Relaxed point defects in MgZnS2 (Pna21)

Each is one defect in a periodic cell, named by the atoms that it adds and removes. Nearby atoms may have rearranged, and its site needn't be the most stable one. Unless it was free, the lattice is the bulk crystal's, which may come from another functional.

One S vacancy (Mg16S31Zn16, charge -2), relaxed in r2SCAN:
63
Lattice="-6.7746 -7.8423 6.3616 6.7746 -7.8423 6.3616 -6.7746 7.8423 6.3616" pbc="T T T"
S -2.644 2.921 2.496
Mg -0.589 -0.93 3.169
S -0.517 -4.863 5.517
S -3.934 0.912 5.529
S -3.962 -2.886 5.597
S -0.616 -1.044 5.64
Mg 0.583 -6.92 6.26
Mg -2.816 -4.885 6.345
Mg -6.203 -6.796 6.372
Mg 4.068 -4.872 6.411
Zn 0.541 -2.951 6.365
Zn -2.859 -1.007 6.394
Mg -6.234 0.946 6.371
Mg -2.846 2.916 6.408
Zn -6.251 4.924 6.369
Zn -6.05 -2.402 6.908
S -2.882 -8.797 8.64
S 3.881 -8.765 8.704
S 0.628 -6.764 8.725
S 0.496 -2.99 8.718
S -2.97 -1.027 8.746
S -6.285 4.84 8.724
S -6.171 -6.794 8.815
S -2.849 -4.933 8.798
S -6.2 0.981 8.829
S -2.774 2.862 8.866
Mg -7.148 -1.396 9.241
Mg -0.58 -8.774 9.444
Mg -4.479 -3.06 9.36
Mg -3.974 -10.803 9.539
Mg 2.8 -10.795 9.54
Zn -3.967 -6.887 9.503
Zn 2.889 -6.779 9.521
Zn -0.599 -4.909 9.518
Zn -3.96 0.943 9.542
Zn -7.34 2.891 9.529
Mg -0.664 -1 9.555
Zn -6.87 -4.455 9.7
S -0.703 -8.756 11.831
S -7.358 -1.1 11.849
S -3.948 -6.913 11.879
S -0.523 -4.835 11.876
S -4.039 -2.871 11.91
S -10.657 0.91 11.882
S -3.865 0.957 11.902
S -0.426 -12.56 11.99
S -4.007 -10.746 11.99
S -10.799 -2.913 11.974
S -0.62 -1.008 12.005
S -7.342 -4.928 12.078
Mg -2.844 -4.871 12.643
Zn -9.569 -1.018 12.647
Zn -2.844 -8.809 12.693
Zn -6.249 -2.993 12.73
Zn -2.874 -1.008 12.71
Mg -6.208 -6.897 12.797
S -2.799 -8.826 15.044
S -2.794 -4.973 15.115
S -6.261 -2.985 15.077
S -6.159 -6.848 15.25
Mg -3.947 -10.834 15.865
Zn -3.881 -6.917 15.901
Zn -7.293 -4.882 16.04

One interstitial S atom (Mg16S33Zn16, charge -2), loosely relaxed in r2SCAN:
65
Lattice="-6.7746 -7.8423 6.3616 6.7746 -7.8423 6.3616 -6.7746 7.8423 6.3616" pbc="T T T"
Mg -0.864 -1.322 3.357
S -3.821 0.903 5.52
S -0.579 -4.877 5.552
S -4.022 -2.861 5.564
S -0.65 -1.161 5.773
Mg 3.996 -4.895 6.324
Mg -2.754 2.941 6.337
Mg 0.611 -6.829 6.394
Zn 0.568 -3.034 6.432
Zn -2.881 -1.039 6.435
Mg -6.119 0.903 6.363
Zn -6.189 4.976 6.405
Zn -6.239 -2.996 6.452
Mg -6.125 -6.802 6.634
Mg -2.906 -4.929 6.564
S -4.915 -5.103 7.935
S 3.766 -8.936 8.634
S -2.918 -8.693 8.673
S -6.271 4.783 8.742
S 0.769 -6.834 8.832
S 4.043 -4.982 8.768
S 0.737 -2.914 8.758
S -6.524 -2.718 8.773
S -2.933 -1.009 8.762
S -6.145 1.067 8.808
S -2.828 2.883 8.785
S -2.204 -4.85 8.985
S -6.568 -7.233 9.077
Mg -4.078 -3.195 9.336
Zn -3.941 -6.65 9.376
Zn -7.188 -4.977 9.408
Mg 2.668 -10.892 9.509
Mg -3.978 -10.74 9.51
Mg -0.606 -8.754 9.481
Zn 2.987 -6.931 9.52
Mg -0.583 -0.991 9.516
Mg -7.487 -0.758 9.619
Zn -3.929 0.943 9.556
Zn -7.363 2.907 9.56
Zn -0.122 -4.852 9.703
S -0.529 -12.721 11.829
S -3.885 -6.884 11.776
S -7.267 -4.828 11.819
S -10.671 0.881 11.754
S -0.596 -8.878 11.922
S -4.01 -2.922 11.861
S -3.883 0.914 11.892
S -3.997 -10.736 11.957
S -0.348 -4.854 12.018
S -10.723 -2.892 11.991
S -7.367 -0.983 12.043
S -0.566 -0.988 11.988
Mg -6.204 -6.905 12.522
Zn -2.825 -8.792 12.628
Mg -2.74 -4.887 12.581
Zn -6.206 -2.945 12.672
Zn -2.815 -1.053 12.652
Zn -9.621 -0.942 12.695
S -2.907 -8.685 14.969
S -6.234 -6.805 15.031
S -6.369 -2.998 15.018
S -2.797 -4.96 15.075
Zn -4.027 -6.842 15.817
Mg -3.774 -10.756 15.897
Zn -7.37 -4.935 15.871

One interstitial S atom (Mg16S33Zn16, charge -1, atomic moments summing to 0.7 μB), relaxed in r2SCAN:
65
Lattice="-6.7746 -7.8423 6.3616 6.7746 -7.8423 6.3616 -6.7746 7.8423 6.3616" pbc="T T T"
Mg -0.847 -1.248 3.296
S -0.493 -4.887 5.466
S -3.865 0.904 5.514
S -4.058 -2.884 5.575
S -0.662 -1.146 5.722
Mg 4.002 -4.909 6.347
Mg -6.162 0.948 6.327
Zn -6.237 4.952 6.344
Mg 0.6 -6.867 6.352
Mg -2.798 -4.889 6.37
Zn 0.569 -3.022 6.424
Zn -6.263 -2.943 6.394
Zn -2.901 -1.042 6.438
Mg -2.781 2.92 6.361
Mg -6.022 -6.783 6.553
S -4.288 -5.276 8.284
S -1.99 -3.977 8.536
S 3.749 -8.88 8.645
S -2.931 -8.789 8.695
S -6.471 -2.912 8.73
S 0.847 -2.883 8.74
S -2.995 -0.845 8.75
S -6.298 4.808 8.692
S 0.631 -6.832 8.802
S 3.985 -5.003 8.792
S -6.163 1.06 8.769
S -2.784 2.903 8.804
S -6.574 -7.104 8.942
Mg -4.077 -3.022 9.401
Mg 2.682 -10.868 9.509
Mg -4.007 -10.811 9.513
Mg -0.628 -8.815 9.505
Zn 2.862 -6.916 9.532
Zn -7.334 -4.963 9.533
Mg -0.655 -1.084 9.495
Zn -7.37 2.907 9.499
Zn -4.272 -7.108 9.583
Zn -0.207 -4.828 9.599
Mg -7.384 -0.866 9.572
Zn -3.961 1.051 9.571
S -10.621 0.884 11.764
S -0.476 -12.73 11.906
S -0.618 -8.872 11.942
S -3.925 -6.946 11.866
S -7.272 -4.87 11.882
S -0.464 -4.853 11.902
S -4.012 -2.913 11.889
S -3.888 0.921 11.907
S -3.986 -10.76 11.951
S -10.744 -2.913 12.018
S -7.374 -1.036 12.013
S -0.563 -0.98 11.969
Mg -2.803 -4.898 12.628
Zn -2.84 -8.858 12.682
Mg -6.232 -6.933 12.676
Zn -6.209 -2.96 12.703
Zn -9.62 -0.978 12.709
Zn -2.798 -1.027 12.656
S -2.833 -8.71 15.007
S -6.358 -3.029 15.044
S -6.236 -6.858 15.122
S -2.826 -4.971 15.092
Zn -4.01 -6.887 15.826
Zn -7.338 -4.967 15.925
Mg -3.723 -10.752 15.952

One interstitial Mg atom (Mg17S32Zn16, charge +1, atomic moments summing to 0.4 μB), loosely relaxed in r2SCAN:
65
Lattice="-6.7746 -7.8423 6.3616 6.7746 -7.8423 6.3616 -6.7746 7.8423 6.3616" pbc="T T T"
Mg -0.582 -0.979 3.188
S -0.445 -4.856 5.516
S -3.918 1.02 5.495
S -4.102 -2.852 5.554
S -0.626 -1.082 5.674
Zn 0.777 -2.983 6.194
Zn -2.996 -0.907 6.223
Mg 0.604 -6.892 6.337
Mg -2.85 -4.9 6.256
Mg 4.023 -4.936 6.347
Zn -6.293 -2.907 6.335
Mg -6.163 -6.857 6.412
Mg -6.195 0.995 6.362
Mg -2.783 3 6.352
Zn -6.228 4.925 6.402
Mg -1.587 -2.839 7.577
S 3.901 -8.766 8.734
S -2.879 -8.743 8.703
S -6.305 -2.983 8.686
S 0.524 -2.951 8.712
S -2.835 -0.971 8.686
S -6.241 4.85 8.737
S 0.62 -6.792 8.792
S -2.78 -4.937 8.79
S 3.996 -4.939 8.791
S -6.132 1.003 8.796
S -2.763 2.872 8.793
S -6.167 -6.806 8.854
Mg -3.927 -10.783 9.483
Mg 2.768 -10.789 9.489
Mg -0.594 -8.792 9.531
Zn 2.851 -6.839 9.506
Mg -7.374 -0.97 9.542
Zn -7.274 2.912 9.529
Zn -3.946 -6.874 9.617
Zn -0.537 -4.974 9.623
Zn -7.331 -4.892 9.551
Mg -4.065 -2.969 9.588
Zn -3.935 1.027 9.574
Mg -0.527 -0.836 9.664
S -0.485 -12.706 11.892
S -3.849 -10.725 11.941
S -3.924 -6.915 11.945
S -7.282 -4.841 11.886
S -0.52 -4.823 11.921
S -10.677 0.919 11.879
S -3.874 0.906 11.896
S -0.62 -8.828 11.978
S -10.791 -2.865 11.991
S -4.011 -2.892 12.016
S -7.396 -1.035 11.985
S -0.611 -1.017 12.06
Zn -2.801 -8.769 12.748
Mg -6.214 -6.863 12.728
Mg -2.817 -4.896 12.744
Zn -6.252 -2.925 12.738
Zn -9.612 -0.981 12.727
Zn -2.849 -1.007 12.76
S -2.884 -8.758 15.078
S -6.3 -2.973 15.061
S -6.14 -6.755 15.172
S -2.74 -4.942 15.19
Mg -3.921 -10.777 15.917
Zn -3.918 -6.837 15.9
Zn -7.325 -4.874 15.918

One interstitial Zn atom (Mg16S32Zn17, charge +1, atomic moments summing to 0.6 μB), loosely relaxed in r2SCAN:
65
Lattice="-6.7746 -7.8423 6.3616 6.7746 -7.8423 6.3616 -6.7746 7.8423 6.3616" pbc="T T T"
Mg -0.598 -0.966 3.137
S -0.498 -4.874 5.506
S -3.92 0.945 5.523
S -4.072 -2.893 5.579
S -0.613 -1.01 5.598
Mg -2.851 -4.942 6.236
Mg 0.577 -6.896 6.347
Zn 0.593 -2.935 6.262
Zn -2.896 -0.97 6.261
Mg -6.208 -6.865 6.371
Mg 3.969 -4.903 6.354
Zn -6.282 -2.935 6.353
Mg -6.207 0.962 6.356
Mg -2.803 2.947 6.359
Zn -6.229 4.902 6.384
Zn -1.734 -2.92 7.726
S -2.892 -8.768 8.703
S 3.875 -8.772 8.721
S -6.32 -2.986 8.697
S 0.494 -2.966 8.73
S -2.872 -0.961 8.722
S -6.272 4.846 8.718
S -6.173 -6.792 8.811
S 0.605 -6.814 8.799
S 3.978 -4.961 8.801
S -2.793 -4.945 8.794
S -6.16 1.016 8.799
S -2.779 2.871 8.805
Mg -3.974 -10.798 9.513
Mg 2.768 -10.799 9.492
Mg -0.605 -8.811 9.538
Zn 2.831 -6.861 9.542
Zn -7.349 -4.903 9.549
Mg -7.393 -0.963 9.534
Zn -7.314 2.924 9.523
Zn -3.978 -6.917 9.58
Zn -0.528 -4.971 9.613
Mg -4.094 -2.965 9.61
Mg -0.549 -0.866 9.633
Zn -3.97 1.036 9.587
S -0.524 -12.702 11.888
S -3.899 -6.907 11.901
S -7.299 -4.84 11.883
S -0.524 -4.846 11.916
S -10.71 0.885 11.873
S -3.9 0.914 11.903
S -3.979 -10.73 11.967
S -0.634 -8.869 11.982
S -10.79 -2.903 11.993
S -4.026 -2.897 12.023
S -7.416 -1.037 11.981
S -0.631 -1.039 12.037
Zn -2.846 -8.819 12.726
Mg -6.195 -6.845 12.702
Mg -2.815 -4.894 12.742
Zn -6.268 -2.93 12.734
Zn -9.634 -1.003 12.729
Zn -2.865 -0.998 12.75
S -2.903 -8.775 15.06
S -6.165 -6.772 15.149
S -6.301 -2.981 15.065
S -2.779 -4.967 15.187
Mg -3.931 -10.794 15.923
Zn -3.947 -6.868 15.895
Zn -7.331 -4.886 15.914

S in place of one Mg atom (Mg15S33Zn16, charge +2), loosely relaxed in r2SCAN:
64
Lattice="-6.7746 -7.8423 6.3616 6.7746 -7.8423 6.3616 -6.7746 7.8423 6.3616" pbc="T T T"
Mg -0.624 -1.05 3.092
S -0.528 -4.866 5.538
S -0.598 -1.019 5.542
S -3.894 0.942 5.547
S -4.01 -6.89 5.649
S -4 -2.844 5.616
Zn 0.526 -2.933 6.348
Mg 0.595 -6.87 6.369
S -6.116 -6.829 6.383
Mg 3.954 -4.919 6.361
Mg -2.779 -4.771 6.403
Zn -6.177 -2.809 6.41
Zn -2.814 -0.953 6.352
Mg -6.184 0.959 6.366
Mg -2.794 2.941 6.376
Zn -6.216 4.788 6.397
S -6.076 -6.766 8.449
S -2.882 -8.806 8.743
S 3.873 -8.754 8.716
S 0.486 -2.992 8.69
S -6.248 -2.935 8.733
S -2.877 -0.925 8.694
S -6.251 4.811 8.721
S 0.61 -6.813 8.814
S 3.972 -4.964 8.798
S -2.762 -4.917 8.824
S -6.15 1.039 8.811
S -2.754 2.884 8.836
Mg 2.792 -10.784 9.528
Mg -0.562 -8.823 9.545
Mg -7.379 -0.917 9.547
Zn -3.928 0.975 9.542
Mg -3.98 -10.83 9.587
Zn -3.66 -6.852 9.608
Zn 2.816 -6.865 9.588
Zn -0.511 -4.906 9.557
Zn -7.465 -4.657 9.58
Mg -3.959 -2.914 9.583
Mg -0.615 -1.008 9.553
Zn -7.315 2.908 9.566
S -0.446 -12.593 11.923
S -3.924 -6.919 11.886
S -7.272 -4.869 11.857
S -0.543 -4.898 11.892
S -3.889 0.918 11.884
S -3.998 -10.747 12.021
S -0.652 -8.865 11.993
S -10.791 -2.913 11.978
S -4.03 -2.886 12.017
S -0.67 -1.214 12.015
S -7.445 -1.01 11.999
Mg -6.21 -6.894 12.731
Mg -2.822 -4.89 12.747
Zn -6.261 -2.925 12.727
Zn -2.87 -8.837 12.758
Zn -9.623 -1.108 12.798
Zn -2.898 -0.988 12.756
S -2.908 -8.752 15.112
S -6.273 -3.003 15.069
S -6.202 -6.832 15.191
S -2.787 -4.968 15.215
Zn -3.991 -6.842 15.837
Mg -4.013 -10.79 15.88
Zn -7.307 -4.91 15.882

S in place of one Mg atom (Mg15S33Zn16, charge -2), loosely relaxed in r2SCAN:
64
Lattice="-6.7746 -7.8423 6.3616 6.7746 -7.8423 6.3616 -6.7746 7.8423 6.3616" pbc="T T T"
Mg -0.625 -0.996 3.004
S -0.511 -4.852 5.533
S -0.615 -1.077 5.526
S -3.879 0.936 5.51
S -3.998 -2.875 5.636
Mg 0.598 -6.859 6.341
Mg -2.847 -4.945 6.3
Mg 4.116 -4.941 6.313
Zn -6.277 -2.971 6.287
Zn 0.57 -2.937 6.323
Zn -2.811 -0.99 6.327
Mg -6.169 0.952 6.349
Mg -2.857 2.983 6.376
Zn -6.26 4.946 6.359
S -6.614 -7.552 7.533
S 3.776 -8.833 8.705
S -2.895 -8.728 8.697
S 0.545 -2.957 8.664
S -6.262 -2.898 8.672
S -2.871 -0.897 8.662
S -6.263 4.762 8.709
S 0.627 -6.773 8.792
S -2.703 -4.888 8.775
S 4.024 -4.943 8.789
S -6.152 1.013 8.8
S -2.793 2.904 8.807
S -6.047 -6.595 9.355
Mg -3.982 -10.764 9.528
Mg -0.599 -8.779 9.505
Zn 2.869 -6.859 9.522
Zn -0.498 -4.848 9.544
Mg -3.965 -2.918 9.502
Mg -0.554 -0.908 9.475
Mg 2.744 -10.837 9.562
Zn -3.768 -6.775 9.619
Zn -7.343 -4.718 9.608
Mg -7.381 -0.941 9.562
Zn -3.92 0.994 9.553
Zn -7.322 2.902 9.558
S -0.445 -12.693 11.838
S -0.764 -1.245 11.818
S -10.705 0.967 11.821
S -0.471 -4.889 11.88
S -3.889 0.919 11.891
S -3.964 -10.756 11.981
S -0.602 -8.851 11.951
S -3.803 -6.898 11.961
S -7.354 -4.773 11.954
S -10.791 -2.86 11.983
S -4.068 -2.922 11.95
S -7.408 -1.005 12.003
Mg -6.192 -6.865 12.529
Zn -2.81 -8.855 12.737
Mg -2.758 -4.842 12.717
Zn -2.843 -1.032 12.713
Zn -9.708 -0.865 12.678
Zn -6.258 -2.899 12.752
S -6.157 -6.771 15.017
S -2.875 -8.776 15.067
S -6.302 -2.966 15.07
S -2.766 -4.941 15.153
Mg -3.963 -10.789 15.896
Zn -3.961 -6.849 15.92
Zn -7.314 -4.91 15.935

S in place of one Mg atom (Mg15S33Zn16, charge -4), relaxed in r2SCAN:
64
Lattice="-6.7746 -7.8423 6.3616 6.7746 -7.8423 6.3616 -6.7746 7.8423 6.3616" pbc="T T T"
S 0.057 -0.214 0.507
Mg -0.463 -0.818 2.827
S -3.972 -2.9 5.542
S -0.599 -1.091 5.524
S -3.93 0.939 5.482
S -0.45 -4.898 5.563
Zn -2.808 -0.987 6.195
Mg -2.781 -4.895 6.339
Mg 4.081 -4.849 6.306
Zn 0.567 -2.928 6.292
Zn -6.423 5.4 6.309
Mg 0.667 -6.918 6.369
Zn -6.185 -3.043 6.38
Mg -6.171 0.869 6.412
Mg -3.1 3.026 6.435
S -2.968 -0.822 8.493
S 0.59 -2.995 8.616
S 3.858 -8.753 8.693
S -2.898 -8.696 8.713
S -6.262 4.77 8.742
S 0.43 -10.804 8.812
S 0.62 -6.788 8.806
S -2.691 -4.883 8.811
S 4.029 -4.911 8.779
S -6.109 -2.947 8.758
S -6.164 1 8.865
S -2.811 2.945 8.858
Mg -0.637 -0.95 9.289
Mg 2.789 -10.784 9.431
Mg -4.006 -10.72 9.536
Zn 2.867 -6.841 9.507
Mg -0.615 -8.765 9.573
Zn -0.498 -4.832 9.642
Mg -7.309 -1.021 9.602
Zn -3.914 1.011 9.557
Zn -7.314 2.929 9.591
Zn -3.79 -6.743 9.688
Zn -7.318 -4.711 9.673
S -6.058 -6.596 9.759
Mg -3.692 -2.821 9.822
S -1.551 -2.108 11.167
S -10.636 1.038 11.818
S -0.452 -12.717 11.906
S -3.809 0.95 11.9
S -3.952 -10.697 11.979
S -0.558 -8.944 12.014
S -3.655 -6.903 12.047
S -0.345 -4.962 11.952
S -7.645 -4.753 12.022
S -10.901 -2.768 11.98
S -7.431 -1.001 12.042
S -4.368 -3.159 12.108
Mg -6.157 -6.757 12.294
Mg -2.672 -4.752 12.682
Zn -9.72 -0.837 12.677
Zn -2.757 -8.851 12.803
Zn -6.464 -2.992 12.849
Zn -2.151 -0.548 12.763
S -6.16 -6.781 14.982
S -2.823 -8.781 15.13
S -2.733 -4.933 15.149
Mg -3.96 -10.778 15.916
Zn -3.957 -6.819 15.907
Zn -7.295 -4.942 15.99

S in place of one Mg atom (Mg15S33Zn16, charge +1, atomic moments summing to 0.7 μB), loosely relaxed in r2SCAN:
64
Lattice="-6.7746 -7.8423 6.3616 6.7746 -7.8423 6.3616 -6.7746 7.8423 6.3616" pbc="T T T"
Mg -0.605 -1.035 3.092
S -0.52 -4.856 5.538
S -3.908 0.925 5.522
S -4.03 -2.861 5.612
S -0.614 -1.017 5.552
S -3.892 -6.917 5.728
Zn -6.257 -2.863 6.348
Zn -2.837 -0.969 6.343
Mg -2.807 2.931 6.33
Mg 0.577 -6.879 6.36
Mg 3.921 -4.916 6.356
Mg -2.766 -4.761 6.413
Zn 0.52 -2.92 6.355
Mg -6.183 0.984 6.376
Zn -6.275 4.873 6.368
S -5.851 -6.669 6.563
S 3.882 -8.77 8.7
S -5.995 -6.8 8.708
S -6.253 -2.966 8.694
S 0.496 -2.984 8.696
S -2.883 -0.93 8.681
S -6.258 4.812 8.71
S -2.865 -8.811 8.762
S 0.612 -6.808 8.805
S 4.005 -4.977 8.803
S -2.748 -4.924 8.836
S -6.167 1.028 8.819
S -2.79 2.872 8.778
Mg 2.785 -10.787 9.525
Zn -7.355 -4.793 9.526
Mg -7.375 -0.959 9.529
Zn -3.935 0.97 9.539
Mg -3.982 -10.837 9.574
Mg -0.556 -8.816 9.56
Zn -3.733 -6.852 9.618
Zn 2.829 -6.875 9.555
Zn -0.507 -4.899 9.566
Mg -3.968 -2.923 9.56
Mg -0.618 -0.991 9.569
Zn -7.316 2.916 9.563
S -0.614 -12.511 11.829
S -7.277 -4.879 11.845
S -3.922 -6.916 11.921
S -0.533 -4.881 11.899
S -3.92 0.91 11.878
S -4.026 -10.731 12.013
S -0.648 -8.82 12.003
S -10.812 -2.915 11.978
S -4.04 -2.904 11.998
S -0.701 -1.161 11.977
S -7.434 -1.029 11.983
Mg -6.216 -6.889 12.746
Mg -2.814 -4.887 12.743
Zn -6.258 -2.94 12.711
Zn -2.875 -1 12.719
Zn -2.866 -8.839 12.751
Zn -9.594 -1.152 12.818
S -6.274 -2.987 15.045
S -2.911 -8.761 15.115
S -6.207 -6.807 15.2
S -2.793 -4.978 15.22
Zn -4.003 -6.855 15.839
Mg -3.996 -10.81 15.885
Zn -7.352 -4.874 15.885

S in place of one Mg atom (Mg15S33Zn16, charge -1, atomic moments summing to 0.6 μB), loosely relaxed in r2SCAN:
64
Lattice="-6.7746 -7.8423 6.3616 6.7746 -7.8423 6.3616 -6.7746 7.8423 6.3616" pbc="T T T"
Mg -0.518 -0.984 3.06
S -0.543 -4.853 5.541
S -3.885 0.938 5.502
S -4.005 -2.861 5.616
S -0.605 -1.042 5.556
Mg 0.587 -6.86 6.338
Mg -2.875 -4.922 6.322
Mg 4.067 -4.898 6.294
Zn -6.278 -2.948 6.294
Zn 0.536 -2.936 6.336
Zn -2.821 -0.982 6.325
Zn -6.261 4.874 6.342
Mg -6.169 0.951 6.358
Mg -2.826 2.965 6.359
S -6.323 -7.527 7.278
S -2.884 -8.758 8.706
S 3.92 -8.761 8.683
S 0.509 -2.972 8.677
S -6.261 -2.899 8.68
S -2.881 -0.908 8.665
S -6.256 4.783 8.697
S 0.63 -6.792 8.789
S -2.75 -4.931 8.794
S 3.997 -4.93 8.771
S -6.154 1.042 8.809
S -2.773 2.903 8.794
S -6.085 -6.635 9.185
Mg -3.971 -10.791 9.533
Mg 2.81 -10.77 9.535
Mg -0.585 -8.792 9.525
Zn 2.868 -6.849 9.52
Zn -0.52 -4.881 9.536
Mg -3.967 -2.923 9.517
Mg -7.384 -0.928 9.549
Mg -0.579 -0.923 9.482
Zn -3.915 1 9.54
Zn -7.381 -4.708 9.565
Zn -7.335 2.924 9.566
Zn -3.762 -6.838 9.651
S -0.479 -12.654 11.851
S -0.505 -4.912 11.875
S -7.316 -4.807 11.902
S -0.743 -1.249 11.851
S -10.736 0.926 11.891
S -3.898 0.934 11.878
S -4.005 -10.739 11.981
S -0.629 -8.842 11.971
S -3.86 -6.9 11.966
S -10.795 -2.889 11.981
S -4.052 -2.91 11.967
S -7.414 -1.015 11.995
Zn -2.84 -8.852 12.749
Mg -6.205 -6.862 12.661
Mg -2.782 -4.858 12.74
Zn -6.256 -2.909 12.74
Zn -2.865 -1.008 12.688
Zn -9.682 -0.931 12.695
S -2.897 -8.761 15.083
S -6.172 -6.769 15.099
S -6.255 -2.953 15.065
S -2.784 -4.949 15.183
Mg -3.99 -10.783 15.891
Zn -3.987 -6.85 15.947
Zn -7.309 -4.865 15.955

S in place of one Mg atom (Mg15S33Zn16, charge -3, atomic moments summing to 0.7 μB), relaxed in r2SCAN:
64
Lattice="-6.7746 -7.8423 6.3616 6.7746 -7.8423 6.3616 -6.7746 7.8423 6.3616" pbc="T T T"
S -0.02 -0.191 0.584
Mg -0.551 -0.932 2.929
S -0.621 -1.103 5.531
S -3.91 0.956 5.52
S -0.482 -4.896 5.554
S -3.982 -2.89 5.577
Mg -2.811 -4.908 6.343
Mg 4.085 -4.826 6.308
Zn -6.212 -3.029 6.346
Zn 0.562 -2.952 6.302
Zn -2.829 -0.984 6.253
Mg 0.648 -6.899 6.374
Mg -6.176 0.896 6.403
Mg -2.981 3.021 6.42
Zn -6.313 5.275 6.397
S 0.573 -2.995 8.625
S -2.927 -0.858 8.57
S -2.886 -8.704 8.7
S -6.171 -2.949 8.727
S 0.442 -10.812 8.77
S 3.805 -8.759 8.756
S 0.611 -6.778 8.816
S -2.708 -4.873 8.823
S 4.017 -4.913 8.785
S -2.792 2.925 8.845
S -6.253 4.747 8.756
S -6.148 0.99 8.856
Mg -0.569 -0.905 9.273
Mg 2.763 -10.814 9.484
Mg -3.975 -10.734 9.531
Zn 2.843 -6.813 9.548
S -6.088 -6.669 9.511
Mg -0.602 -8.776 9.56
Zn -3.807 -6.763 9.641
Zn -7.325 -4.752 9.622
Zn -0.505 -4.84 9.64
Mg -7.335 -1.004 9.591
Zn -3.905 1.005 9.567
Zn -7.328 2.888 9.583
Mg -3.842 -2.858 9.705
S -1.271 -1.895 11.326
S -10.674 1.015 11.836
S -0.452 -12.72 11.887
S -3.827 0.982 11.915
S -3.969 -10.688 11.973
S -0.576 -8.92 12.004
S -3.725 -6.882 11.992
S -0.391 -4.944 11.953
S -7.513 -4.762 11.971
S -10.848 -2.785 11.994
S -7.407 -1.007 12.03
S -4.209 -2.984 12.076
Mg -6.177 -6.814 12.274
Mg -2.711 -4.771 12.694
Zn -9.682 -0.834 12.672
Zn -2.785 -8.827 12.778
Zn -6.342 -2.971 12.797
Zn -2.321 -0.549 12.865
S -6.137 -6.757 14.946
S -2.844 -8.769 15.108
S -2.748 -4.939 15.153
Mg -3.969 -10.769 15.913
Zn -3.966 -6.825 15.92
Zn -7.288 -4.943 15.968

Mg in place of one S atom (Mg17S31Zn16, charge +2), relaxed in r2SCAN:
64
Lattice="-6.7746 -7.8423 6.3616 6.7746 -7.8423 6.3616 -6.7746 7.8423 6.3616" pbc="T T T"
S -2.61 2.797 2.55
Mg -0.556 -0.948 3.222
S -0.359 -4.882 5.483
S -3.913 0.918 5.549
S -3.941 -6.794 5.7
S -4.009 -2.924 5.653
S -0.593 -1.059 5.675
Mg -2.559 -4.794 6.308
Zn -6.244 -2.747 6.349
Mg 0.621 -6.944 6.359
Zn 0.634 -2.964 6.36
Zn -2.858 -0.981 6.36
Mg -6.197 0.983 6.374
Mg -2.813 2.938 6.378
Zn -6.235 4.836 6.364
Mg 4.003 -4.947 6.477
Mg -5.271 -5.259 7.527
S 3.945 -8.75 8.74
S -6.243 -3.136 8.714
S 0.553 -3.122 8.693
S -2.924 -0.928 8.692
S -6.274 4.879 8.707
S 0.466 -10.787 8.779
S -3.071 -8.66 8.808
S 0.598 -6.851 8.805
S -2.948 -4.971 8.763
S -6.162 0.984 8.825
S -2.776 2.894 8.85
Mg -0.667 -1.195 9.445
Mg 2.795 -10.757 9.539
Mg -0.724 -8.766 9.543
Zn -7.284 2.926 9.51
Mg -3.991 -10.789 9.578
Zn 2.834 -6.862 9.57
Zn -0.564 -4.983 9.551
Mg -3.969 -2.899 9.626
Mg -7.364 -1.028 9.578
Zn -3.935 0.991 9.581
Zn -4.428 -6.842 9.666
Zn -7.094 -5.292 9.683
S -0.574 -4.886 11.881
S -0.694 -1.19 11.91
S -3.855 0.916 11.917
S -0.412 -12.712 12.045
S -3.92 -10.769 12.038
S -0.68 -8.823 12.004
S -3.985 -6.923 11.972
S -7.267 -4.919 11.989
S -10.79 -2.884 12.021
S -7.468 -1.06 12.037
S -4.06 -2.89 12.054
Mg -2.851 -4.901 12.745
Zn -2.894 -8.822 12.791
Zn -6.285 -2.949 12.785
Zn -2.874 -1.004 12.766
Mg -6.222 -6.912 12.876
Zn -9.689 -0.993 12.855
S -2.894 -8.796 15.145
S -2.772 -4.937 15.209
S -6.183 -6.864 15.391
Mg -3.912 -10.888 15.938
Zn -7.364 -4.82 15.941
Zn -3.82 -6.838 15.957
Mg -6.276 -7.045 17.879

Mg in place of one S atom (Mg17S31Zn16, charge +4), relaxed in r2SCAN:
64
Lattice="-6.7746 -7.8423 6.3616 6.7746 -7.8423 6.3616 -6.7746 7.8423 6.3616" pbc="T T T"
Mg -0.873 -1.447 3.238
S -0.538 -4.887 5.51
S -3.902 0.93 5.457
S -0.612 -1.062 5.571
S -4.012 -2.884 5.658
Mg 0.544 -6.912 6.316
Mg -2.816 -4.893 6.344
Mg 3.9 -4.902 6.255
Zn -6.226 -2.973 6.331
Zn 0.509 -3.001 6.326
Zn -2.852 -0.954 6.264
Mg -6.172 0.933 6.33
Mg -2.871 2.924 6.346
Zn -6.192 4.842 6.314
S -2.81 -8.896 8.647
S 3.785 -8.808 8.649
S 0.387 -3.055 8.646
S -2.8 -0.732 8.582
S -6.25 4.761 8.644
S 3.799 -4.975 8.714
S 0.508 -6.867 8.767
S -6.208 -3.171 8.775
S -6.152 0.976 8.768
S -2.789 2.913 8.765
S -2.954 -4.933 8.873
Mg -3.844 -2.627 9.402
Mg -4.007 -10.822 9.542
Mg -0.519 -8.933 9.54
Zn 2.711 -6.911 9.524
Zn -0.551 -4.956 9.55
Mg -0.622 -1.067 9.519
Mg -7.351 -0.995 9.485
Zn -3.961 1.057 9.527
Zn -7.288 2.847 9.542
Mg 2.75 -10.848 9.566
Zn -3.248 -7.035 9.69
Zn -7.86 -4.458 9.678
Mg -5.014 -4.854 10.635
S -7.211 -4.94 11.836
S -3.938 0.896 11.846
S -0.559 -12.679 11.899
S -3.974 -6.816 11.86
S -0.49 -4.9 11.855
S -4.03 -2.961 11.879
S -10.764 -2.915 11.92
S -7.393 -1.095 11.919
S -10.604 0.9 11.915
S -4.052 -10.705 11.962
S -0.622 -8.917 11.996
S -0.649 -1.128 11.971
Zn -9.603 -1.049 12.646
Zn -2.836 -0.922 12.697
Zn -2.801 -8.954 12.759
Mg -2.677 -4.849 12.817
Zn -6.246 -2.872 12.768
Mg -6.245 -7.025 12.895
S -6.257 -3.089 15.04
S -2.885 -8.818 15.05
S -2.753 -4.952 15.205
S -6.13 -6.85 15.343
Mg -4.128 -10.776 15.842
Zn -3.793 -6.877 15.932
Zn -7.404 -4.889 15.913
Mg -6.195 -6.922 18.115
